Relaxed crystal structures

AgCu3Al4Te8 (P1), relaxed in r2SCAN+rVV10:
{"group": "P1", "cell": {"a": 6.083, "b": 7.387, "c": 11.344, "alpha": 77.87, "beta": 74.45, "gamma": 65.7}, "sites": [["Ag", "1a", 0, 0, 0], ["Cu", "1a", -0.0032, 0.5015, 0.4988], ["Cu", "1a", 0.7467, 0.1269, 0.3793], ["Cu", "1a", 0.7492, 0.6248, 0.8692], ["Al", "1a", 0.2479, 0.375, 0.1276], ["Al", "1a", 0.248, 0.8769, 0.6208], ["Al", "1a", 0.4985, 0.2561, 0.7448], ["Al", "1a", 0.4978, 0.7456, 0.2539], ["Te", "1a", 0.1116, 0.8118, 0.4368], ["Te", "1a", 0.1255, 0.3305, 0.933], ["Te", "1a", 0.3672, 0.1955, 0.5579], ["Te", "1a", 0.3987, 0.674, 0.0614], ["Te", "1a", 0.6133, 0.0626, 0.1994], ["Te", "1a", 0.6307, 0.5662, 0.6836], ["Te", "1a", 0.8654, 0.9342, 0.8048], ["Te", "1a", 0.8735, 0.4324, 0.318]]}

Cu3AuAl4Te8 (P1), relaxed in r2SCAN+rVV10:
{"group": "P1", "cell": {"a": 6.065, "b": 7.383, "c": 11.318, "alpha": 77.73, "beta": 74.48, "gamma": 65.75}, "sites": [["Au", "1a", 0, 0, 0], ["Cu", "1a", -0.0029, 0.5021, 0.4978], ["Cu", "1a", 0.7467, 0.1276, 0.3781], ["Cu", "1a", 0.75, 0.6252, 0.8684], ["Al", "1a", 0.2478, 0.3758, 0.1259], ["Al", "1a", 0.2483, 0.877, 0.6207], ["Al", "1a", 0.4991, 0.2548, 0.745], ["Al", "1a", 0.4978, 0.7474, 0.2519], ["Te", "1a", 0.1119, 0.8128, 0.4357], ["Te", "1a", 0.1229, 0.3279, 0.9326], ["Te", "1a", 0.368, 0.1954, 0.5571], ["Te", "1a", 0.3962, 0.6774, 0.0587], ["Te", "1a", 0.6169, 0.0637, 0.1968], ["Te", "1a", 0.6313, 0.5656, 0.6831], ["Te", "1a", 0.8672, 0.9334, 0.8066], ["Te", "1a", 0.8735, 0.4333, 0.3166]]}
